Relaxed structures from a DFT study of TaCl5 adsorbed on β-Si3N4(0001) with 6.0 F and 6.0 NH per nm²

They can include metastable forms and reference structures, such as a clean host or a free molecule. Learned potentials proposed many of the starting structures, and made any amorphous part.

A slab (Cl5F9H27N60Si45Ta), relaxed in r2SCAN+rVV10 with the first 60 atoms held:
147
Lattice="13.1581 0 0 -6.5791 11.3953 0 0 0 29" pbc="T T F"
H 10.907 0.976 5
H 6.859 1.361 5
H 1.971 1.461 5
H 4.328 4.775 5
H 0.28 5.159 5
H 8.55 5.26 5
H -2.251 8.573 5
H 6.859 8.957 5
H 1.971 9.058 5
H 4.546 1.866 5.36
H -0.657 2.727 5.36
H 9.268 3.005 5.359
H -2.033 5.664 5.36
H 5.922 6.525 5.36
H 2.689 6.803 5.359
H 4.546 9.463 5.36
H -0.657 10.323 5.36
H -3.89 10.602 5.359
N 8.772 0 6.197
Si 10.487 0.212 6.197
Si 7.731 1.379 6.197
Si 1.52 2.207 6.197
N -0.203 2.392 6.197
N 4.609 2.426 6.197
N 8.752 2.779 6.197
N 2.193 3.798 6.197
Si 3.908 4.011 6.197
Si 1.152 5.177 6.197
Si 8.099 6.006 6.197
N -1.97 6.225 6.197
N 6.376 6.191 6.197
N 2.173 6.577 6.197
N -4.386 7.597 6.197
Si -2.672 7.809 6.197
Si 7.731 8.975 6.197
Si 1.52 9.804 6.197
N -0.203 9.989 6.197
N 4.609 10.023 6.197
N -4.406 10.375 6.197
N 4.386 0 7.649
N 10.985 1.02 7.649
N 1.97 1.372 7.649
N 6.782 1.406 7.649
Si 5.059 1.591 7.649
Si -1.152 2.42 7.649
Si 9.251 3.586 7.649
N -2.193 3.799 7.649
N 4.406 4.818 7.649
N 0.203 5.205 7.649
N 8.549 5.171 7.649
Si -1.52 5.389 7.649
Si 5.427 6.218 7.649
Si 2.672 7.384 7.649
N 4.386 7.597 7.649
N -2.173 8.617 7.649
N 1.97 8.969 7.649
N 6.782 9.003 7.649
Si 5.059 9.188 7.649
Si -1.152 10.017 7.649
Si -3.908 11.183 7.649
Si 10.489 0.201 9.092
Si 7.739 1.384 9.092
Si 1.51 2.213 9.092
N -0.218 2.387 9.104
N 4.621 2.417 9.103
N 8.755 2.793 9.102
N 2.194 3.799 9.103
Si 3.911 4.002 9.094
Si 1.161 5.184 9.093
Si 8.088 6.009 9.091
N -1.958 6.213 9.104
N 6.36 6.189 9.107
N 2.178 6.592 9.105
N -4.387 7.598 9.106
Si -2.669 7.797 9.092
Si 7.738 8.982 9.091
Si 1.509 9.807 9.092
N -0.219 9.984 9.103
N 4.626 10.012 9.106
N -4.407 10.392 9.106
N 2.194 11.394 9.103
N 10.953 1.024 10.533
N 1.993 1.401 10.536
N 6.79 1.37 10.533
N 4.373 4.829 10.538
N 0.216 5.169 10.536
N 8.579 5.198 10.53
N -2.21 8.624 10.535
N 1.992 8.993 10.536
N 6.793 8.97 10.545
Si 5.076 1.591 10.57
Si -1.16 2.402 10.573
Si 9.244 3.599 10.569
Si -1.5 5.381 10.569
Si 5.42 6.206 10.577
Si 2.665 7.399 10.574
Si 5.071 9.19 10.579
Si -1.167 10.006 10.566
Si -3.915 11.206 10.569
N 4.382 0.002 10.667
N 10.966 3.794 10.671
N 4.388 7.6 10.679
N -0.139 2.348 11.948
N 4.612 2.5 11.944
N 8.683 2.74 11.939
N 6.448 6.154 11.95
N -1.962 6.29 11.943
N 2.113 6.541 11.948
N -0.151 9.959 11.939
N -4.467 10.346 11.95
Si 10.456 0.235 11.979
Si 7.722 1.347 11.98
Si 1.548 2.218 11.985
Si 3.886 4.029 11.984
Si 1.149 5.149 11.984
Si 8.134 6.007 11.982
Si -2.676 7.82 11.982
Si 7.761 8.943 11.957
Si 1.533 9.814 11.977
N 4.609 10.1 11.956
N 2.194 3.799 12.134
N -4.375 7.593 12.141
N 2.187 11.39 12.129
H 4.641 1.978 12.812
H -0.609 2.571 12.817
H 9.134 3.013 12.804
H -1.936 5.769 12.811
H 5.977 6.322 12.833
H 2.562 6.819 12.813
H 4.502 9.542 12.799
H -0.616 10.185 12.809
H -4.02 10.616 12.819
F 10.885 1.125 13.227
F 8.671 5.17 13.224
F -2.199 8.659 13.245
F 6.763 1.326 13.252
F 2.056 1.395 13.251
F 4.351 4.872 13.253
F 0.188 5.125 13.254
F 6.788 8.928 13.276
F 2.006 8.989 13.251
Cl 4.431 8.468 15.048
Cl 6.209 11.19 15.232
Cl 7.094 6.704 15.4
Cl -4.263 9.399 15.452
Ta 6.63 8.965 15.656
Cl 6.414 8.996 17.881

A slab (Cl5F9H27N60Si45Ta), relaxed in r2SCAN+rVV10 with the first 60 atoms held:
147
Lattice="13.1581 0 0 -6.5791 11.3953 0 0 0 29" pbc="T T F"
H 10.907 0.976 5
H 6.859 1.361 5
H 1.971 1.461 5
H 4.328 4.775 5
H 0.28 5.159 5
H 8.55 5.26 5
H -2.251 8.573 5
H 6.859 8.957 5
H 1.971 9.058 5
H 4.546 1.866 5.36
H -0.657 2.727 5.36
H 9.268 3.005 5.359
H -2.033 5.664 5.36
H 5.922 6.525 5.36
H 2.689 6.803 5.359
H 4.546 9.463 5.36
H -0.657 10.323 5.36
H -3.89 10.602 5.359
N 8.772 0 6.197
Si 10.487 0.212 6.197
Si 7.731 1.379 6.197
Si 1.52 2.207 6.197
N -0.203 2.392 6.197
N 4.609 2.426 6.197
N 8.752 2.779 6.197
N 2.193 3.798 6.197
Si 3.908 4.011 6.197
Si 1.152 5.177 6.197
Si 8.099 6.006 6.197
N -1.97 6.225 6.197
N 6.376 6.191 6.197
N 2.173 6.577 6.197
N -4.386 7.597 6.197
Si -2.672 7.809 6.197
Si 7.731 8.975 6.197
Si 1.52 9.804 6.197
N -0.203 9.989 6.197
N 4.609 10.023 6.197
N -4.406 10.375 6.197
N 4.386 0 7.649
N 10.985 1.02 7.649
N 1.97 1.372 7.649
N 6.782 1.406 7.649
Si 5.059 1.591 7.649
Si -1.152 2.42 7.649
Si 9.251 3.586 7.649
N -2.193 3.799 7.649
N 4.406 4.818 7.649
N 0.203 5.205 7.649
N 8.549 5.171 7.649
Si -1.52 5.389 7.649
Si 5.427 6.218 7.649
Si 2.672 7.384 7.649
N 4.386 7.597 7.649
N -2.173 8.617 7.649
N 1.97 8.969 7.649
N 6.782 9.003 7.649
Si 5.059 9.188 7.649
Si -1.152 10.017 7.649
Si -3.908 11.183 7.649
N 8.77 0.001 9.104
Si 10.487 0.201 9.092
Si 7.737 1.386 9.094
Si 1.51 2.21 9.091
N -0.218 2.383 9.106
N 4.617 2.413 9.107
N 8.754 2.793 9.103
N 2.192 3.797 9.106
Si 3.91 4 9.091
Si 1.161 5.185 9.092
Si 8.09 6.01 9.092
N -1.958 6.214 9.103
N 6.362 6.186 9.102
N 2.177 6.593 9.104
N -4.385 7.598 9.103
Si -2.668 7.799 9.092
Si 7.739 8.984 9.091
Si 1.509 9.809 9.093
N -0.22 9.986 9.105
N 4.62 10.013 9.104
N -4.405 10.396 9.106
N 10.948 1.026 10.536
N 1.993 1.398 10.545
N 6.79 1.373 10.538
N 4.367 4.831 10.53
N 0.215 5.17 10.535
N 8.577 5.196 10.533
N -2.205 8.623 10.536
N 1.994 8.998 10.537
N 6.795 8.974 10.533
Si 5.074 1.591 10.578
Si -1.168 2.402 10.569
Si 9.242 3.601 10.57
Si -1.503 5.382 10.566
Si 5.419 6.206 10.569
Si 2.669 7.406 10.569
Si 5.079 9.189 10.573
Si -1.161 10.004 10.574
Si -3.916 11.191 10.579
N 4.383 0 10.679
N 10.965 3.794 10.667
N 4.389 7.6 10.671
N -0.148 2.353 11.95
N 8.687 2.744 11.945
N 6.444 6.15 11.939
N -1.97 6.285 11.939
N 2.113 6.551 11.943
N -0.142 9.955 11.948
N 4.616 10.101 11.948
Si 10.464 0.232 11.986
Si 7.726 1.351 11.984
Si 1.532 2.251 11.956
N 4.605 2.507 11.95
Si 3.889 4.042 11.982
Si 1.144 5.168 11.982
Si 8.13 6.014 11.979
Si -2.686 7.816 11.978
Si 7.727 8.937 11.978
Si 1.545 9.816 11.984
N -4.473 10.337 11.957
N 8.772 0.001 12.134
N 2.191 3.811 12.141
N -4.379 7.594 12.129
H 4.697 2.016 12.833
H -0.604 2.606 12.819
H 9.124 3.03 12.812
H -1.932 5.77 12.81
H 5.982 6.403 12.804
H 2.551 6.834 12.811
H 4.659 9.583 12.817
H -0.607 10.21 12.812
H -3.933 10.519 12.8
F 4.345 4.926 13.223
F 0.179 5.161 13.246
F 6.738 8.86 13.225
F 10.923 1.083 13.252
F 6.763 1.331 13.253
F 2.031 1.416 13.276
F 8.629 5.194 13.252
F -2.208 8.638 13.251
F 2.047 8.995 13.254
Cl -2.945 11.016 15.031
Cl -6.195 11.156 15.23
Cl 3.797 2.81 15.405
Cl 0.56 2.988 15.448
Ta 2.085 1.258 15.649
Cl 2.169 1.05 17.874

A slab (Cl5F9H27N60Si45Ta), relaxed in r2SCAN+rVV10 with the first 60 atoms held:
147
Lattice="13.1581 0 0 -6.5791 11.3953 0 0 0 29" pbc="T T F"
H 10.907 0.976 5
H 6.859 1.361 5
H 1.971 1.461 5
H 4.328 4.775 5
H 0.28 5.159 5
H 8.55 5.26 5
H -2.251 8.573 5
H 6.859 8.957 5
H 1.971 9.058 5
H 4.546 1.866 5.36
H -0.657 2.727 5.36
H 9.268 3.005 5.359
H -2.033 5.664 5.36
H 5.922 6.525 5.36
H 2.689 6.803 5.359
H 4.546 9.463 5.36
H -0.657 10.323 5.36
H -3.89 10.602 5.359
N 8.772 0 6.197
Si 10.487 0.212 6.197
Si 7.731 1.379 6.197
Si 1.52 2.207 6.197
N -0.203 2.392 6.197
N 4.609 2.426 6.197
N 8.752 2.779 6.197
N 2.193 3.798 6.197
Si 3.908 4.011 6.197
Si 1.152 5.177 6.197
Si 8.099 6.006 6.197
N -1.97 6.225 6.197
N 6.376 6.191 6.197
N 2.173 6.577 6.197
N -4.386 7.597 6.197
Si -2.672 7.809 6.197
Si 7.731 8.975 6.197
Si 1.52 9.804 6.197
N -0.203 9.989 6.197
N 4.609 10.023 6.197
N -4.406 10.375 6.197
N 4.386 0 7.649
N 10.985 1.02 7.649
N 1.97 1.372 7.649
N 6.782 1.406 7.649
Si 5.059 1.591 7.649
Si -1.152 2.42 7.649
Si 9.251 3.586 7.649
N -2.193 3.799 7.649
N 4.406 4.818 7.649
N 0.203 5.205 7.649
N 8.549 5.171 7.649
Si -1.52 5.389 7.649
Si 5.427 6.218 7.649
Si 2.672 7.384 7.649
N 4.386 7.597 7.649
N -2.173 8.617 7.649
N 1.97 8.969 7.649
N 6.782 9.003 7.649
Si 5.059 9.188 7.649
Si -1.152 10.017 7.649
Si -3.908 11.183 7.649
Si 10.488 0.201 9.093
Si 7.74 1.384 9.092
Si 1.508 2.211 9.092
N -0.22 2.387 9.104
N 4.624 2.418 9.106
N 8.755 2.793 9.104
N 2.195 3.799 9.106
Si 3.91 4.001 9.091
Si 1.159 5.185 9.091
Si 8.087 6.01 9.091
N -1.959 6.215 9.102
N 6.357 6.181 9.106
N 2.18 6.591 9.107
N 8.77 7.597 9.102
Si -2.671 7.8 9.092
Si 7.738 8.983 9.092
Si 1.511 9.806 9.094
N -0.217 9.983 9.103
N 4.62 10.011 9.105
N -4.403 10.392 9.103
N 2.193 11.393 9.104
N 10.947 1.027 10.537
N 1.994 1.4 10.535
N 6.795 1.372 10.536
N 4.372 4.825 10.546
N 0.212 5.165 10.53
N 8.568 5.196 10.533
N -2.209 8.628 10.533
N 1.995 8.992 10.538
N 6.792 8.972 10.536
Si 5.083 1.586 10.569
Si -1.169 2.407 10.569
Si 9.24 3.602 10.572
Si -1.505 5.388 10.569
Si 5.424 6.207 10.579
Si 2.664 7.397 10.578
Si 5.075 9.186 10.574
Si -1.161 10.002 10.57
Si -3.91 11.201 10.566
N 4.389 0.002 10.667
N 10.961 3.8 10.671
N 4.388 7.594 10.679
N -0.15 2.352 11.943
N 4.614 2.493 11.949
N 8.682 2.745 11.947
N -1.969 6.304 11.939
N -0.141 9.95 11.944
N 4.607 10.094 11.948
N -4.459 10.345 11.939
Si 10.464 0.229 11.984
Si 7.726 1.349 11.985
Si 1.532 2.206 11.982
Si 3.864 4 11.957
Si 1.134 5.145 11.981
Si 8.134 6.021 11.978
N 6.443 6.152 11.957
N 2.105 6.533 11.95
Si -2.694 7.832 11.98
Si 7.733 8.959 11.978
Si 1.546 9.814 11.984
N 8.771 -0.001 12.134
N 2.184 3.791 12.141
N -4.387 7.605 12.129
H 4.625 1.971 12.819
H -0.615 2.591 12.811
H 9.109 3.041 12.816
H -1.957 5.777 12.803
H 6.014 6.527 12.799
H 2.486 6.856 12.833
H 4.622 9.565 12.813
H -0.608 10.186 12.812
H -4.031 10.635 12.809
F 2.021 1.375 13.246
F 0.14 5.099 13.223
F 8.693 5.204 13.226
F 10.924 1.073 13.254
F 6.76 1.322 13.252
F 4.339 4.848 13.277
F -2.233 8.674 13.252
F 2.043 8.99 13.253
F 6.781 8.96 13.252
Cl 5.074 7.134 15.036
Cl 6.602 4.265 15.24
Cl 3.736 2.778 15.449
Cl 2.243 5.655 15.409
Ta 4.448 4.971 15.657
Cl 4.582 5.149 17.882

A slab (Cl5F9H27N60Si45Ta), relaxed in r2SCAN+rVV10 with the first 60 atoms held:
147
Lattice="13.1581 0 0 -6.5791 11.3953 0 0 0 29" pbc="T T F"
H 10.907 0.976 5
H 6.859 1.361 5
H 1.971 1.461 5
H 4.328 4.775 5
H 0.28 5.159 5
H 8.55 5.26 5
H -2.251 8.573 5
H 6.859 8.957 5
H 1.971 9.058 5
H 4.546 1.866 5.36
H -0.657 2.727 5.36
H 9.268 3.005 5.359
H -2.033 5.664 5.36
H 5.922 6.525 5.36
H 2.689 6.803 5.359
H 4.546 9.463 5.36
H -0.657 10.323 5.36
H -3.89 10.602 5.359
N 8.772 0 6.197
Si 10.487 0.212 6.197
Si 7.731 1.379 6.197
Si 1.52 2.207 6.197
N -0.203 2.392 6.197
N 4.609 2.426 6.197
N 8.752 2.779 6.197
N 2.193 3.798 6.197
Si 3.908 4.011 6.197
Si 1.152 5.177 6.197
Si 8.099 6.006 6.197
N -1.97 6.225 6.197
N 6.376 6.191 6.197
N 2.173 6.577 6.197
N -4.386 7.597 6.197
Si -2.672 7.809 6.197
Si 7.731 8.975 6.197
Si 1.52 9.804 6.197
N -0.203 9.989 6.197
N 4.609 10.023 6.197
N -4.406 10.375 6.197
N 4.386 0 7.649
N 10.985 1.02 7.649
N 1.97 1.372 7.649
N 6.782 1.406 7.649
Si 5.059 1.591 7.649
Si -1.152 2.42 7.649
Si 9.251 3.586 7.649
N -2.193 3.799 7.649
N 4.406 4.818 7.649
N 0.203 5.205 7.649
N 8.549 5.171 7.649
Si -1.52 5.389 7.649
Si 5.427 6.218 7.649
Si 2.672 7.384 7.649
N 4.386 7.597 7.649
N -2.173 8.617 7.649
N 1.97 8.969 7.649
N 6.782 9.003 7.649
Si 5.059 9.188 7.649
Si -1.152 10.017 7.649
Si -3.908 11.183 7.649
N 8.771 0.001 9.106
Si 10.489 0.201 9.092
Si 7.738 1.386 9.091
Si 1.509 2.21 9.092
N -0.219 2.387 9.103
N 4.626 2.415 9.106
N 8.752 2.795 9.106
N 2.193 3.797 9.102
Si 3.91 3.999 9.092
Si 1.16 5.183 9.092
Si 8.089 6.012 9.092
N -1.958 6.216 9.103
N 6.361 6.185 9.104
N 2.176 6.591 9.102
N -4.385 7.598 9.103
Si -2.668 7.801 9.094
Si 7.74 8.983 9.093
Si 1.509 9.807 9.091
N -0.219 9.988 9.107
N 4.621 10.012 9.104
N -4.401 10.391 9.105
N 10.948 1.027 10.535
N 1.992 1.397 10.536
N 6.793 1.374 10.545
N 4.374 4.822 10.533
N 0.211 5.168 10.533
N 8.572 5.199 10.536
N -2.206 8.627 10.538
N 2 8.996 10.53
N 6.795 8.968 10.536
Si 5.071 1.594 10.579
Si -1.167 2.409 10.566
Si 9.243 3.609 10.569
Si -1.503 5.389 10.57
Si 5.419 6.201 10.572
Si 2.665 7.398 10.569
Si 5.079 9.18 10.569
Si -1.16 10.004 10.577
Si -3.914 11.198 10.574
N 4.387 0.003 10.679
N 10.962 3.801 10.667
N 4.387 7.592 10.671
N -0.151 2.362 11.939
N 8.692 2.75 11.949
N 6.44 6.146 11.948
N -1.968 6.298 11.944
N 2.104 6.538 11.939
N 4.617 10.089 11.943
N -4.467 10.339 11.948
Si 10.482 0.224 11.982
Si 7.761 1.347 11.957
Si 1.533 2.217 11.978
N 4.609 2.504 11.956
Si 3.876 4.034 11.978
Si 1.143 5.146 11.98
Si 8.127 6.016 11.985
Si -2.693 7.827 11.983
Si 7.728 8.948 11.984
Si 1.555 9.806 11.982
N -0.132 9.953 11.95
N 2.187 3.794 12.129
N -4.385 7.597 12.134
N 2.204 11.391 12.141
H 4.5 1.945 12.799
H -0.616 2.587 12.809
H 9.139 3.019 12.818
H -1.939 5.776 12.812
H 5.97 6.368 12.817
H 2.554 6.812 12.804
H 4.643 9.567 12.811
H -0.602 10.121 12.833
H -4.017 10.617 12.813
F 10.958 1.063 13.246
F 4.305 4.926 13.226
F 2.091 8.969 13.225
F 6.789 1.335 13.276
F 2.007 1.392 13.251
F 0.183 5.125 13.252
F 8.635 5.194 13.251
F -2.229 8.67 13.253
F 6.767 8.923 13.254
Cl 4.435 0.873 15.051
Cl 6.202 3.603 15.229
Cl 0.53 10.516 15.407
Cl 8.895 1.826 15.45
Ta 6.633 1.38 15.657
Cl 6.419 1.417 17.882
